Relaxed point defects in W2SeS3 (R3m)

Each is one defect in a periodic cell, named by the atoms that it adds and removes. Nearby atoms may have rearranged, and its site needn't be the most stable one. Unless it was free, the lattice is the bulk crystal's, which may come from another functional.

One interstitial Se atom (S24Se9W16, charge -1, atomic moments summing to 0.8 μB), loosely relaxed in r2SCAN+rVV10:
49
Lattice="-6.4046 -3.6977 6.3418 0 7.3954 6.3418 -6.4046 3.6977 -6.3418" pbc="T T T"
Se -6.343 3.764 -1.705
S -4.776 0.969 -1.613
S -6.395 9.17 -1.569
S -7.979 6.462 -1.537
S -3.204 3.782 -1.423
S -4.827 6.478 -1.321
W -3.204 0.037 -0.052
W -8.009 2.733 -0.143
W -4.788 2.76 0.026
W -1.62 2.76 0.026
W -7.985 8.296 0.008
W -6.442 5.572 0.112
W -4.851 8.328 0.101
W -3.203 5.572 0.216
S -11.244 0.885 1.36
S -7.975 0.886 1.361
S -9.609 3.612 1.399
S -4.818 0.891 1.51
S -1.589 0.89 1.509
S -3.204 3.628 1.642
S -8.069 6.471 1.592
S -6.451 9.31 1.558
Se -6.475 3.619 1.695
S -4.863 6.505 1.714
Se -9.613 1.975 3.1
Se -6.469 0.067 4.639
Se -3.205 5.517 4.648
S -7.975 8.28 4.641
S -8.039 -2.729 4.729
S -3.204 0.031 4.686
Se -9.609 5.422 4.661
S -4.834 2.764 4.806
S -6.418 5.473 4.774
S -7.985 2.78 5.02
W -4.802 -0.964 6.199
W -9.608 7.401 6.198
W -6.364 7.374 6.22
W -3.203 1.859 6.299
W -7.961 4.63 6.443
W -4.827 4.599 6.35
W -6.37 1.875 6.455
S -4.743 2.773 7.934
S -6.362 5.612 7.901
Se -6.336 -0.08 8.037
Se -3.204 5.575 8.012
S -7.949 2.808 8.057
Se -9.608 5.651 8.06
S -4.838 4.582 10.983
W -6.449 3.675 12.559

One interstitial W atom (S24Se8W17, charge +4, atomic moments summing to 1.8 μB), relaxed in r2SCAN+rVV10:
49
Lattice="-6.4046 -3.6977 6.3418 0 7.3954 6.3418 -6.4046 3.6977 -6.3418" pbc="T T T"
Se -6.441 3.674 -1.78
S -3.206 3.633 -1.64
W -4.811 2.742 -0.087
W -8.018 2.766 -0.062
W -6.434 5.555 -0.085
W -3.205 0.023 -0.039
W -7.985 8.304 -0.039
S -3.205 3.699 1.435
S -4.802 6.465 1.436
S -11.19 0.936 1.534
S -8.028 0.936 1.532
S -4.796 0.937 1.508
S -1.614 0.936 1.507
S -9.609 3.674 1.529
S -7.99 6.47 1.507
S -6.402 9.225 1.507
Se -6.379 3.709 1.629
W -9.608 1.838 3.254
Se -6.375 -0.023 4.563
Se -3.205 5.54 4.607
Se -9.61 5.587 4.566
S -11.258 2.801 4.702
S -7.961 2.802 4.703
S -4.762 2.777 4.738
S -1.649 2.777 4.737
S -6.379 5.576 4.74
S -0.031 5.576 4.74
S -4.822 8.27 4.738
S -1.589 8.27 4.738
S -3.206 0.015 4.761
S -7.993 8.307 4.758
W -9.608 1.85 6.225
W -8.003 -0.955 6.255
W -4.796 -0.931 6.281
W -6.381 1.857 6.258
W -3.205 1.865 6.318
W -11.229 4.64 6.258
W -7.989 4.641 6.258
W -4.828 4.607 6.303
W -9.609 7.41 6.283
W -6.391 7.387 6.317
W -0.018 7.387 6.317
S -8.013 2.768 7.779
S -4.824 2.773 7.849
S -6.412 5.527 7.849
Se -6.436 0.011 7.971
Se -9.61 5.514 7.975
Se -3.205 5.545 8.003
S -4.822 4.61 11.1

One interstitial W atom (S24Se8W17, charge +2), relaxed in r2SCAN+rVV10:
49
Lattice="-6.4046 -3.6977 6.3418 0 7.3954 6.3418 -6.4046 3.6977 -6.3418" pbc="T T T"
W -6.413 3.695 -6.289
Se -6.402 3.7 -1.694
S -11.234 0.908 -1.533
S -7.981 0.907 -1.534
S -4.815 0.896 -1.517
S -1.591 0.897 -1.517
S -9.608 3.728 -1.524
S -3.204 3.698 -1.511
S -8.036 6.473 -1.515
S -4.8 6.47 -1.512
S -6.423 9.262 -1.512
W -9.607 0.01 -0.015
W -3.202 0.032 0.044
W -4.802 2.75 0.014
W -8.012 2.768 -0.016
W -1.604 2.75 0.016
W -6.423 5.562 0.019
W -7.981 8.305 0.048
W -4.824 8.329 0.02
W -6.395 -0.003 0.053
W -3.201 5.55 0.062
W -9.607 5.561 0.058
S -4.802 0.928 1.595
S -1.603 0.927 1.595
S -11.156 0.951 1.584
S -8.057 0.951 1.583
S -9.607 3.64 1.578
S -3.203 3.677 1.571
S -7.999 6.472 1.6
S -4.82 6.479 1.575
S -6.406 9.242 1.597
Se -6.407 3.694 1.713
W -9.606 1.848 3.379
Se -6.41 0.002 4.649
Se -9.608 5.542 4.651
Se -3.203 5.543 4.698
S -8.009 2.774 4.831
S -4.776 2.776 4.828
S -6.387 5.564 4.83
W -4.798 -0.93 6.326
W -6.388 1.864 6.363
W -7.986 4.631 6.362
W -4.828 4.608 6.39
S -7.99 2.782 7.919
S -4.811 2.774 7.941
S -6.404 5.544 7.939
Se -6.404 -0.004 8.056
Se -9.608 5.551 8.056
Se -3.203 5.551 8.082

One interstitial W atom (S24Se8W17, charge +3, atomic moments summing to 2.7 μB), relaxed in r2SCAN+rVV10:
49
Lattice="-6.4046 -3.6977 6.3418 0 7.3954 6.3418 -6.4046 3.6977 -6.3418" pbc="T T T"
W -6.42 3.692 -6.28
Se -6.421 3.688 -1.692
S -3.203 3.629 -1.552
S -11.231 0.91 -1.515
S -7.985 0.909 -1.516
S -4.817 0.892 -1.51
S -1.589 0.892 -1.509
S -9.608 3.725 -1.512
S -8.039 6.474 -1.509
S -4.865 6.506 -1.546
S -6.425 9.267 -1.506
W -9.607 0.013 0.006
W -11.198 2.767 0.003
W -8.016 2.767 0.002
W -4.809 2.756 0.017
W -1.596 2.756 0.018
W -6.425 5.55 0.023
W -3.202 5.548 0.001
W -4.815 8.336 0.023
W -6.389 -0.006 0.061
W -3.203 0.03 0.052
W -9.607 5.568 0.064
W -7.98 8.304 0.056
S -3.203 3.708 1.544
S -4.793 6.463 1.547
S -11.174 0.943 1.589
S -8.039 0.944 1.587
S -4.797 0.939 1.6
S -1.609 0.938 1.6
S -9.606 3.659 1.583
S -7.99 6.469 1.605
S -6.399 9.232 1.602
Se -6.394 3.7 1.723
W -9.608 1.854 3.319
Se -6.39 -0.01 4.651
Se -3.203 5.542 4.706
Se -9.608 5.564 4.654
S -7.946 2.809 4.796
S -4.772 2.777 4.834
S -6.386 5.569 4.836
W -6.385 1.852 6.366
W -7.994 4.638 6.365
W -4.83 4.606 6.398
S -8.017 2.765 7.89
S -4.819 2.772 7.947
S -6.412 5.535 7.944
Se -6.416 0.002 8.066
Se -9.607 5.535 8.07
Se -3.203 5.548 8.093

One interstitial W atom (S24Se8W17, charge +1, atomic moments summing to 0.8 μB), relaxed in r2SCAN+rVV10:
49
Lattice="-6.4046 -3.6977 6.3418 0 7.3954 6.3418 -6.4046 3.6977 -6.3418" pbc="T T T"
W -6.41 3.697 -6.282
Se -6.387 3.709 -1.701
S -11.238 0.902 -1.545
S -7.977 0.901 -1.546
S -4.815 0.903 -1.509
S -1.591 0.904 -1.508
S -9.608 3.734 -1.538
S -3.204 3.676 -1.54
S -8.032 6.473 -1.506
S -4.821 6.483 -1.528
S -6.419 9.258 -1.5
W -8.008 2.767 -0.036
W -4.805 2.76 0.023
W -1.601 2.76 0.023
W -6.421 5.553 0.029
W -3.202 5.551 0.041
W -4.815 8.328 0.034
W -6.399 -0.001 0.059
W -3.202 0.037 0.051
W -9.607 5.557 0.064
W -7.978 8.303 0.058
S -4.805 0.932 1.6
S -1.6 0.932 1.6
S -11.136 0.962 1.567
S -8.078 0.963 1.566
S -9.606 3.61 1.561
S -3.203 3.698 1.568
S -8 6.466 1.609
S -4.805 6.468 1.574
S -6.402 9.244 1.606
Se -6.42 3.685 1.718
W -9.607 1.867 3.37
Se -6.423 0.01 4.643
Se -9.608 5.521 4.647
Se -3.203 5.543 4.712
S -7.989 2.787 4.813
S -4.779 2.775 4.836
S -6.392 5.559 4.842
W -4.801 -0.931 6.307
W -9.607 7.399 6.311
W -6.39 1.856 6.372
W -7.995 4.63 6.376
W -4.831 4.605 6.399
S -8.006 2.77 7.917
S -6.408 5.546 7.947
S -4.811 2.768 7.95
Se -6.39 -0.013 8.061
Se -9.607 5.563 8.069
Se -3.203 5.553 8.088

S in place of one W atom (S25Se8W15, charge +4), loosely relaxed in r2SCAN+rVV10:
48
Lattice="-6.4046 -3.6977 6.3418 0 7.3954 6.3418 -6.4046 3.6977 -6.3418" pbc="T T T"
Se -6.394 3.701 -1.693
S -9.509 3.758 -1.639
S -7.983 6.481 -1.559
S -8.016 0.932 -1.483
S -4.822 0.916 -1.507
S -1.593 0.932 -1.504
S -3.229 3.712 -1.547
S -4.801 6.453 -1.533
S -6.413 9.205 -1.548
W -6.424 0.012 0.049
W -3.19 0.037 0.032
W -4.789 2.761 0.035
W -1.691 2.795 0.041
W -3.199 5.539 0.025
W -9.545 5.591 0.035
W -6.41 5.564 0.019
W -7.999 8.301 0.008
W -4.826 8.296 0.016
W -6.419 11.018 0.036
W -7.971 2.806 0.063
S -11.227 0.868 1.473
S -9.609 3.715 1.477
S -8.038 0.928 1.598
S -4.805 0.926 1.589
S -1.581 0.927 1.582
S -3.228 3.708 1.603
S -7.98 6.487 1.594
S -4.803 6.46 1.568
S -6.413 9.192 1.581
Se -6.374 3.716 1.755
Se -6.529 0.082 4.554
Se -9.599 5.512 4.654
Se -3.215 5.558 4.67
S -11.206 8.172 4.686
S -8.043 2.789 4.79
S -4.799 2.777 4.836
S -6.407 5.571 4.822
S -4.769 -0.979 5.55
W -6.457 1.928 6.366
W -7.979 4.606 6.362
W -4.831 4.611 6.369
W -9.605 7.356 6.39
Se -6.344 -0.03 7.911
S -8.032 2.779 7.939
S -4.804 2.765 7.911
S -6.412 5.545 7.927
Se -9.611 5.491 8.079
Se -3.197 5.544 8.056

S in place of one W atom (S25Se8W15, charge +3, atomic moments summing to 0.8 μB), loosely relaxed in r2SCAN+rVV10:
48
Lattice="-6.4046 -3.6977 6.3418 0 7.3954 6.3418 -6.4046 3.6977 -6.3418" pbc="T T T"
Se -6.4 3.697 -1.687
S -9.514 3.763 -1.647
S -7.994 6.478 -1.558
S -8.026 0.935 -1.473
S -4.821 0.919 -1.506
S -1.584 0.932 -1.492
S -3.222 3.708 -1.538
S -4.8 6.45 -1.531
S -6.409 9.199 -1.547
W -3.19 0.042 0.034
W -4.791 2.757 0.035
W -3.195 5.539 0.027
W -6.414 5.562 0.019
W -7.992 8.296 0.008
W -4.826 8.29 0.02
W -6.405 11.008 0.039
W -6.425 0.016 0.05
W -7.985 2.812 0.071
W -1.673 2.801 0.051
S -11.223 0.859 1.483
S -9.613 3.713 1.497
S -8.044 0.928 1.596
S -4.805 0.928 1.591
S -1.574 0.924 1.58
S -3.226 3.706 1.599
S -8.001 6.474 1.583
S -4.804 6.453 1.568
S -6.412 9.184 1.585
Se -6.38 3.717 1.751
Se -6.522 0.083 4.547
Se -9.602 5.506 4.657
Se -3.21 5.568 4.671
S -11.205 8.176 4.693
S -8.035 2.785 4.789
S -4.8 2.808 4.805
S -6.413 5.578 4.822
S -4.768 -0.957 5.54
W -6.418 1.927 6.348
W -3.187 1.898 6.357
W -7.983 4.6 6.362
W -4.831 4.625 6.364
W -9.619 7.344 6.393
Se -6.338 -0.038 7.927
S -8.011 2.765 7.932
S -4.805 2.783 7.907
S -6.414 5.546 7.925
Se -9.611 5.482 8.082
Se -3.196 5.546 8.053

Se in place of one W atom (S24Se9W15, charge +4), loosely relaxed in r2SCAN+rVV10:
48
Lattice="-6.4046 -3.6977 6.3418 0 7.3954 6.3418 -6.4046 3.6977 -6.3418" pbc="T T T"
Se -6.407 3.697 -1.693
S -7.953 0.941 -1.588
S -4.86 0.942 -1.588
S -9.561 3.74 -1.582
S -3.251 3.74 -1.584
S -8.021 6.404 -1.579
S -4.79 6.404 -1.579
S -11.134 0.984 -1.534
S -1.677 0.983 -1.539
S -6.405 9.113 -1.543
W -6.406 -0.002 0.003
W -9.493 0.092 -0.009
W -3.315 0.093 -0.014
W -11.095 2.837 -0.008
W -8.024 2.758 -0.001
W -4.786 2.759 -0.002
W -1.715 2.838 -0.011
W -6.405 5.574 0
W -8.005 8.182 -0.005
W -4.803 8.182 -0.005
Se -6.398 11.02 0.028
S -11.128 0.989 1.533
S -1.687 0.992 1.531
S -6.405 9.106 1.54
S -7.962 0.942 1.588
S -4.847 0.942 1.585
S -9.564 3.73 1.582
S -3.246 3.73 1.58
S -8.016 6.411 1.58
S -4.793 6.41 1.58
Se -6.405 3.695 1.693
Se -6.405 -0.008 4.66
Se -9.627 5.563 4.665
Se -3.184 5.562 4.662
S -8.005 2.783 4.776
S -4.805 2.782 4.777
S -6.406 5.549 4.778
W -9.596 1.856 6.345
W -6.405 1.882 6.333
W -3.213 1.855 6.346
W -7.983 4.613 6.335
W -4.826 4.613 6.335
S -7.995 2.787 7.9
S -4.815 2.787 7.9
S -6.404 5.54 7.898
Se -6.407 -0.008 8.004
Se -9.622 5.562 8.008
Se -3.188 5.564 8.004

Se in place of one W atom (S24Se9W15, charge -2), loosely relaxed in r2SCAN+rVV10:
48
Lattice="-6.4046 -3.6977 6.3418 0 7.3954 6.3418 -6.4046 3.6977 -6.3418" pbc="T T T"
Se -6.373 3.706 -1.722
S -9.466 3.742 -1.594
S -3.232 3.713 -1.575
S -7.977 6.488 -1.566
S -4.797 6.464 -1.563
S -6.396 9.231 -1.561
S -8.003 0.906 -1.542
S -4.808 0.924 -1.549
S -1.592 0.906 -1.536
W -9.606 0.003 -0.002
W -6.405 -0.003 0.004
W -3.201 0.021 0.001
W -7.922 2.754 -0.002
W -4.783 2.79 -0.003
W -1.725 2.757 -0.001
W -3.213 5.548 0.002
W -9.537 5.585 0.003
W -6.392 5.573 -0.003
W -7.969 8.304 -0.001
W -4.825 8.296 -0.003
W -6.407 11.057 0.006
S -8.012 0.911 1.539
S -1.595 0.911 1.54
S -11.214 0.86 1.555
S -4.803 0.928 1.553
S -9.466 3.74 1.595
S -3.232 3.707 1.574
S -7.97 6.492 1.567
S -4.801 6.467 1.559
S -6.395 9.22 1.564
Se -6.373 3.707 1.716
Se -6.549 0.036 4.577
Se -9.618 5.539 4.641
Se -3.205 5.544 4.653
S -8.042 2.79 4.781
S -4.796 2.756 4.794
S -6.403 5.551 4.791
S -11.222 8.256 4.786
Se -4.816 -0.34 6.324
W -6.463 1.902 6.338
W -7.995 4.608 6.338
W -4.828 4.605 6.342
S -8.035 2.796 7.9
S -4.802 2.758 7.888
S -6.405 5.542 7.895
Se -9.616 5.537 8.04
Se -3.206 5.541 8.036
Se -6.549 0.044 8.106

Se in place of one W atom (S24Se9W15, charge -4), loosely relaxed in r2SCAN+rVV10:
48
Lattice="-6.4046 -3.6977 6.3418 0 7.3954 6.3418 -6.4046 3.6977 -6.3418" pbc="T T T"
S -9.393 3.746 -1.653
Se -6.376 3.707 -1.73
S -3.226 3.714 -1.581
S -7.967 6.491 -1.609
S -4.799 6.453 -1.554
S -6.398 9.223 -1.571
S -8.009 0.918 -1.542
S -4.81 0.925 -1.54
S -1.586 0.916 -1.536
W -3.188 0.015 -0.002
W -7.909 2.763 0.004
W -4.78 2.809 -0.004
W -1.73 2.767 0.007
W -9.453 5.556 0.004
W -6.427 5.57 -0.001
W -7.955 8.286 -0.005
W -4.835 8.289 -0.004
W -6.404 11.046 0
S -11.217 0.855 1.545
S -8.022 0.91 1.53
S -4.804 0.926 1.542
S -1.587 0.908 1.531
S -3.233 3.709 1.585
S -7.958 6.497 1.608
S -4.802 6.459 1.552
S -6.396 9.213 1.568
S -9.405 3.743 1.655
Se -6.368 3.707 1.733
Se -6.585 0.034 4.542
Se -9.618 5.528 4.639
S -8.054 2.794 4.738
Se -3.207 5.528 4.654
S -4.801 2.73 4.818
S -6.406 5.543 4.781
S -11.224 8.255 4.787
Se -4.811 -0.116 6.336
W -9.587 1.847 6.344
W -6.557 1.885 6.346
W -7.994 4.593 6.334
W -4.84 4.594 6.341
W -9.614 7.392 6.332
W -6.42 7.383 6.344
S -4.803 2.735 7.867
S -8.053 2.803 7.945
S -6.408 5.531 7.9
Se -9.618 5.527 8.033
Se -3.209 5.523 8.029
Se -6.594 0.042 8.165

Se in place of one W atom (S24Se9W15, charge +3, atomic moments summing to 0.8 μB), loosely relaxed in r2SCAN+rVV10:
48
Lattice="-6.4046 -3.6977 6.3418 0 7.3954 6.3418 -6.4046 3.6977 -6.3418" pbc="T T T"
Se -6.407 3.693 -1.691
S -7.962 0.937 -1.581
S -4.853 0.94 -1.585
S -9.554 3.742 -1.587
S -3.258 3.744 -1.588
S -8.017 6.413 -1.577
S -4.794 6.417 -1.577
S -11.136 0.994 -1.537
S -1.676 0.991 -1.537
S -6.408 9.121 -1.539
W -6.403 0.011 0.003
W -9.506 0.059 -0.007
W -3.311 0.067 -0.012
W -11.077 2.831 -0.008
W -8.03 2.758 -0.002
W -4.781 2.758 -0.003
W -1.735 2.833 -0.012
W -6.404 5.57 -0.001
W -8.009 8.203 -0.005
W -4.796 8.209 -0.004
Se -6.389 11.011 0.026
S -11.128 0.997 1.535
S -1.687 0.998 1.53
S -6.407 9.114 1.537
S -7.97 0.938 1.58
S -4.841 0.941 1.582
S -9.557 3.734 1.585
S -3.254 3.734 1.583
S -8.012 6.419 1.578
S -4.798 6.422 1.578
Se -6.405 3.691 1.689
Se -6.405 -0.02 4.671
Se -9.617 5.562 4.653
Se -3.191 5.564 4.654
S -8.008 2.777 4.78
S -4.802 2.776 4.78
S -6.405 5.548 4.792
W -9.605 1.854 6.345
W -6.404 1.883 6.334
W -3.206 1.853 6.346
W -7.995 4.61 6.336
W -4.812 4.609 6.335
S -7.999 2.781 7.897
S -4.811 2.781 7.898
S -6.404 5.539 7.885
Se -6.407 -0.021 7.994
Se -9.613 5.561 8.021
Se -3.194 5.566 8.015

W in place of one S atom (S23Se8W17, charge +4, atomic moments summing to 1.8 μB), loosely relaxed in r2SCAN+rVV10:
48
Lattice="-6.4046 -3.6977 6.3418 0 7.3954 6.3418 -6.4046 3.6977 -6.3418" pbc="T T T"
W -6.398 3.729 -6.254
Se -6.374 3.733 -1.725
S -7.998 6.49 -1.556
S -11.225 0.948 -1.477
S -4.802 0.916 -1.545
S -1.577 0.918 -1.49
S -9.623 3.705 -1.52
S -3.191 3.676 -1.548
S -6.417 9.278 -1.509
W -9.598 0.034 0.015
W -3.212 0.032 0.032
W -8.005 2.745 -0.021
W -4.781 2.779 -0.016
W -6.375 5.599 -0.021
W -3.295 5.572 -0.045
W -7.976 8.3 0.018
W -4.848 8.255 -0.016
W -1.605 2.742 0.062
W -11.176 2.771 0.06
S -7.985 0.912 1.546
S -4.838 0.935 1.54
S -9.524 3.736 1.544
S -3.226 3.744 1.533
S -4.819 6.461 1.535
S -1.628 0.915 1.618
S -7.968 6.462 1.553
S -6.379 9.209 1.571
S -11.134 0.937 1.681
Se -6.391 3.736 1.667
W -10.76 2.783 3.304
Se -9.677 5.468 4.581
Se -6.384 -0.029 4.71
S -8.112 2.756 4.708
Se -3.194 5.557 4.662
S -4.813 2.769 4.779
S -6.419 5.541 4.757
S -8.017 8.301 4.769
W -8.032 4.584 6.282
W -4.847 4.614 6.325
W -6.42 7.382 6.322
W -6.397 1.875 6.356
W -3.211 1.885 6.352
S -8.076 2.757 7.831
S -4.818 2.809 7.896
S -6.451 5.524 7.858
Se -9.634 5.49 7.999
Se -3.221 5.529 8.045
Se -6.39 0.042 8.179

W in place of one S atom (S23Se8W17, charge -4), loosely relaxed in r2SCAN+rVV10:
48
Lattice="-6.4046 -3.6977 6.3418 0 7.3954 6.3418 -6.4046 3.6977 -6.3418" pbc="T T T"
S -3.226 3.515 -1.711
S -11.2 0.932 -1.58
Se -6.381 3.747 -1.65
S -8.013 0.942 -1.54
S -9.574 3.732 -1.535
S -7.976 6.466 -1.537
W -1.644 2.685 -0.064
W -3.131 5.263 -0.089
W -5.01 8.514 -0.1
W -9.614 0.024 -0.007
W -4.743 2.697 -0.021
W -11.163 2.765 -0.015
W -8.006 2.776 0.021
W -9.586 5.563 0.019
W -7.93 8.347 -0.04
W -6.344 5.648 0.076
W -4.165 6.843 1.36
S -11.244 0.919 1.518
S -1.63 0.898 1.526
S -3.177 3.56 1.548
S -8.029 0.933 1.573
S -4.814 0.887 1.551
S -9.596 3.705 1.561
S -7.95 6.522 1.585
S -6.472 9.332 1.556
Se -6.322 3.742 1.71
Se -6.39 0.014 4.64
Se -9.568 5.537 4.672
Se -3.3 5.503 4.652
S -6.435 5.568 4.742
S -1.646 8.284 4.709
S -4.806 2.74 4.811
S -11.152 2.802 4.847
S -8.021 2.787 4.804
S -4.863 8.254 4.764
W -3.231 7.408 6.308
W -0.065 7.409 6.275
W -6.431 1.876 6.354
W -4.968 4.594 6.364
W -7.886 4.654 6.405
W -6.433 7.361 6.363
S -4.813 2.747 7.926
Se -6.419 -0.042 8.006
S -8.076 2.753 7.953
Se -3.233 5.51 7.978
S -6.397 5.585 8.016
Se -9.622 5.535 8.131
S -6.541 1.943 10.93

W in place of one S atom (S23Se8W17, charge +1, atomic moments summing to 0.9 μB), relaxed in r2SCAN+rVV10:
48
Lattice="-6.4046 -3.6977 6.3418 0 7.3954 6.3418 -6.4046 3.6977 -6.3418" pbc="T T T"
W -6.409 3.692 -6.306
Se -6.417 3.681 -1.671
S -11.205 0.915 -1.496
S -8.027 0.936 -1.486
S -4.833 0.9 -1.535
S -1.587 0.922 -1.525
S -9.601 3.689 -1.498
S -3.204 3.67 -1.547
W -6.415 0.01 0.046
W -3.209 0.034 0.015
W -4.781 2.752 0.007
W -1.63 2.756 0.023
W -9.601 5.549 0.026
W -6.366 5.619 -0.024
W -3.248 5.576 -0.025
W -4.846 8.254 -0.024
W -9.618 0.009 0.062
W -11.181 2.754 0.054
W -8.019 2.78 0.063
S -7.981 6.508 1.55
S -11.222 0.91 1.608
S -8.008 0.926 1.613
S -4.802 0.927 1.577
S -1.61 0.919 1.581
S -9.603 3.715 1.603
S -3.235 3.721 1.555
S -6.423 9.187 1.553
Se -6.324 3.769 1.742
W -4.763 6.447 1.846
Se -3.253 5.575 4.639
Se -6.395 -0.014 4.688
S -11.207 2.77 4.711
Se -9.598 5.559 4.671
S -7.984 2.784 4.789
S -4.795 2.757 4.814
S -1.634 2.775 4.778
S -6.394 5.586 4.804
S -0.022 5.568 4.783
W -7.972 4.61 6.343
W -1.599 4.615 6.315
W -6.407 1.875 6.356
W -4.835 4.609 6.354
S -8.028 2.787 7.891
S -4.806 2.777 7.915
S -6.404 5.541 7.913
Se -3.208 5.546 8.03
Se -6.419 0.006 8.063
Se -9.626 5.444 8.079

W in place of one S atom (S23Se8W17, charge +3, atomic moments summing to 0.9 μB), loosely relaxed in r2SCAN+rVV10:
48
Lattice="-6.4046 -3.6977 6.3418 0 7.3954 6.3418 -6.4046 3.6977 -6.3418" pbc="T T T"
W -6.393 3.728 -6.234
Se -6.369 3.727 -1.729
S -3.175 3.654 -1.554
S -8.003 6.492 -1.56
S -4.796 0.907 -1.544
S -1.57 0.92 -1.475
S -11.23 0.953 -1.461
S -9.628 3.702 -1.514
W -3.282 5.551 -0.072
W -4.863 8.247 -0.052
W -9.604 0.039 0.02
W -3.207 0.028 0.043
W -8.007 2.741 -0.023
W -4.776 2.772 -0.02
W -6.365 5.606 -0.043
W -7.977 8.305 0.013
W -1.605 2.746 0.076
W -11.176 2.778 0.08
S -7.987 0.915 1.548
S -4.838 0.936 1.545
S -3.235 3.742 1.534
S -7.958 6.458 1.542
S -4.809 6.459 1.507
S -1.627 0.915 1.635
S -9.519 3.723 1.561
S -6.375 9.196 1.567
S -11.122 0.965 1.714
Se -6.389 3.741 1.653
W -10.756 2.844 3.319
Se -9.679 5.464 4.563
Se -6.387 -0.033 4.718
S -8.112 2.752 4.694
Se -3.199 5.561 4.666
S -4.817 2.765 4.787
S -6.418 5.541 4.758
S -0.025 5.6 4.825
S -8.02 8.295 4.77
W -8.034 4.583 6.275
W -4.848 4.61 6.328
W -6.419 7.382 6.324
W -6.407 1.874 6.354
W -3.211 1.877 6.358
S -8.085 2.763 7.824
S -4.822 2.802 7.896
S -6.459 5.523 7.856
Se -9.644 5.484 7.979
Se -3.222 5.525 8.049
Se -6.39 0.052 8.189

W in place of one S atom (S23Se8W17, charge -1, atomic moments summing to 2.6 μB), loosely relaxed in r2SCAN+rVV10:
48
Lattice="-6.4046 -3.6977 6.3418 0 7.3954 6.3418 -6.4046 3.6977 -6.3418" pbc="T T T"
W -6.413 3.691 -6.319
Se -6.412 3.693 -1.674
S -8.021 6.464 -1.55
S -4.794 6.462 -1.558
S -11.211 0.913 -1.516
S -8.02 0.931 -1.513
S -1.589 0.926 -1.532
S -9.605 3.698 -1.514
S -3.201 3.695 -1.544
W -9.608 0.017 0.031
W -6.414 0.007 0.028
W -3.209 0.032 0.006
W -11.181 2.752 0.035
W -8.025 2.765 0.033
W -4.778 2.759 0.006
W -1.629 2.759 0.018
W -9.604 5.551 0.025
W -6.373 5.604 0.014
W -3.225 5.564 0.016
W -4.839 8.273 -0.008
S -11.215 0.905 1.584
S -8.007 0.922 1.592
S -4.805 0.928 1.565
S -1.61 0.919 1.574
S -9.6 3.704 1.585
S -3.231 3.729 1.565
S -7.971 6.503 1.558
S -6.409 9.179 1.552
Se -6.348 3.758 1.717
W -4.806 6.496 2.016
Se -3.252 5.574 4.625
Se -6.398 -0.009 4.682
Se -9.598 5.551 4.662
S -8.001 2.766 4.797
S -4.798 2.763 4.811
S -6.395 5.576 4.792
S -0.016 5.558 4.787
S -4.827 8.294 4.788
W -7.974 4.603 6.345
W -4.833 4.614 6.35
W -1.601 4.616 6.322
W -6.405 1.874 6.359
S -8.034 2.778 7.906
S -4.805 2.78 7.914
S -6.407 5.544 7.906
Se -3.209 5.551 8.031
Se -6.412 -0.002 8.058
Se -9.637 5.455 8.051

W in place of one S atom (S23Se8W17, charge -3, atomic moments summing to 0.8 μB), loosely relaxed in r2SCAN+rVV10:
48
Lattice="-6.4046 -3.6977 6.3418 0 7.3954 6.3418 -6.4046 3.6977 -6.3418" pbc="T T T"
S -3.226 3.521 -1.708
Se -6.387 3.751 -1.661
S -11.201 0.93 -1.573
S -8.014 0.942 -1.537
S -9.573 3.728 -1.529
S -7.974 6.465 -1.527
W -1.635 2.688 -0.066
W -3.126 5.27 -0.09
W -5.017 8.51 -0.08
W -9.613 0.028 0.004
W -4.757 2.701 -0.03
W -11.172 2.764 -0.014
W -7.998 2.778 0.023
W -9.584 5.564 0.022
W -7.94 8.35 -0.033
W -6.336 5.64 0.07
W -4.201 6.804 1.428
S -11.249 0.923 1.519
S -4.812 0.894 1.543
S -1.632 0.903 1.524
S -3.18 3.559 1.537
S -8.018 0.937 1.573
S -9.595 3.705 1.559
S -7.948 6.522 1.583
S -6.485 9.334 1.567
Se -6.323 3.739 1.711
Se -6.387 0.012 4.632
Se -9.576 5.538 4.682
Se -3.293 5.503 4.652
S -6.427 5.57 4.742
S -1.64 8.288 4.709
S -4.799 2.742 4.812
S -8.01 2.783 4.803
S -4.865 8.261 4.762
S -11.148 2.806 4.86
W -3.229 7.412 6.302
W -0.069 7.408 6.281
W -6.421 1.866 6.352
W -4.952 4.599 6.361
W -7.879 4.656 6.388
W -6.427 7.364 6.361
S -8.078 2.745 7.918
S -4.811 2.751 7.922
Se -6.42 -0.042 8.007
Se -3.234 5.523 7.981
S -6.397 5.58 8.007
Se -9.64 5.533 8.07
S -6.537 1.935 10.945

W in place of one Se atom (S24Se7W17, charge -2, atomic moments summing to 1.6 μB), loosely relaxed in r2SCAN+rVV10:
48
Lattice="-6.4046 -3.6977 6.3418 0 7.3954 6.3418 -6.4046 3.6977 -6.3418" pbc="T T T"
S -4.88 0.976 -1.583
S -9.544 3.674 -1.611
S -3.283 3.738 -1.58
S -7.942 6.415 -1.606
W -7.032 4.058 -1.436
W -4.883 2.817 -0.063
W -3.218 0.051 -0.047
W -11.166 2.749 -0.02
W -1.651 2.762 -0.04
W -7.959 8.296 -0.025
W -8.113 2.531 0.095
W -6.235 5.762 0.102
S -1.614 0.931 1.52
S -4.809 0.968 1.51
S -9.63 3.721 1.534
S -3.244 3.683 1.507
S -8.032 6.482 1.532
S -11.219 0.919 1.557
S -6.408 9.256 1.558
S -7.967 0.753 1.683
Se -6.462 3.729 1.669
S -4.633 6.534 1.691
Se -6.398 -0.026 4.621
Se -3.17 5.55 4.616
S -4.799 2.775 4.71
Se -9.574 5.529 4.656
S -7.998 -2.775 4.759
S -11.126 2.817 4.797
S -7.989 2.764 4.778
S -12.759 5.544 4.803
S -6.389 5.541 4.774
S -7.998 8.231 4.798
S -11.179 8.277 4.806
W -6.365 1.868 6.294
W -3.23 1.867 6.275
W -7.949 4.595 6.344
W -4.797 4.587 6.294
W -9.58 1.879 6.356
W -11.153 4.619 6.38
W -9.571 7.352 6.381
W -6.407 7.359 6.353
S -7.934 2.751 7.885
S -4.778 2.766 7.859
S -6.345 5.504 7.885
Se -6.41 -0.016 7.986
Se -3.183 5.561 7.984
Se -9.554 5.519 8.079
W -6.403 3.698 12.677
